Ca2SnSiAs4 (I-4)

This crystal was derived from Cd2SnSiAs4 (I-4; itself a constructed crystal) by replacing Cd by Ca.

The DFT code relaxed the cell in r2SCAN, with the DFT code's soft PAW datasets, plane waves to 500 eV, Gaussian smearing of 0.1 eV. A copy was also relaxed with the hybrid HSE06 and PBEsol.

Computing times, on virtual CPUs of a shared AMD EPYC server
Method | k-points | One run
r2SCAN | 9×9×9 | 4.7 min on 1 CPU
PBEsol | 9×9×9 | 2.3 min on 1 CPU
r2SCAN+SOC | 9×9×9 | 1.9 min on 4 CPUs
HSE06 | 9×9×9 | 71 s on 16 CPUs
HISS | 9×9×9 | 68 s on 16 CPUs
One run is the wall time to compute the 8-atom cell from scratch, at fixed geometry with those k-points, plus any analysis of its bands, orbitals and charges, which differs between methods.

The cell's proportions changed by 58% as it relaxed. A machine-learned potential finds that this structure, once disturbed, distorts and gains at least 31 meV per atom.

The crystal is tetragonal (I-4). Its primitive cell in extended XYZ format, in Å:
8
Lattice="-3.4651 3.4651 4.4589 3.4651 -3.4651 4.4589 3.4651 3.4651 -4.4589" pbc="T T T"
Si 0 3.465 2.229
As 1.853 -1.346 5.667
As 2.119 1.612 -1.208
As 1.612 4.811 1.208
As 1.346 1.853 3.251
Ca 0 0 0
Ca 3.465 0 2.229
Sn 0 0 4.459

Band gap (eV): r2SCAN gives 1.34, HSE06 gives 1.69, PBEsol gives 0.80
Formation energy (eV/atom): r2SCAN gives −0.655, HSE06 gives −0.607, PBEsol gives −0.512
Volume per atom (Å³): r2SCAN gives 26.77, HSE06 gives 26.88, PBEsol gives 25.69
Harmonic-mean electron mass (m_e): r2SCAN gives 0.563, HSE06 gives 0.526, PBEsol gives 0.530
Harmonic-mean hole mass (m_e): r2SCAN gives 0.36, HSE06 gives 0.33, PBEsol gives 0.27

In r2SCAN the gap is indirect; the valence edge is mainly As p.

At 0 K, r2SCAN finds no imaginary vibration at the zone centre, though the machine-learned potential PET-OMAD-S finds it unstable against strain.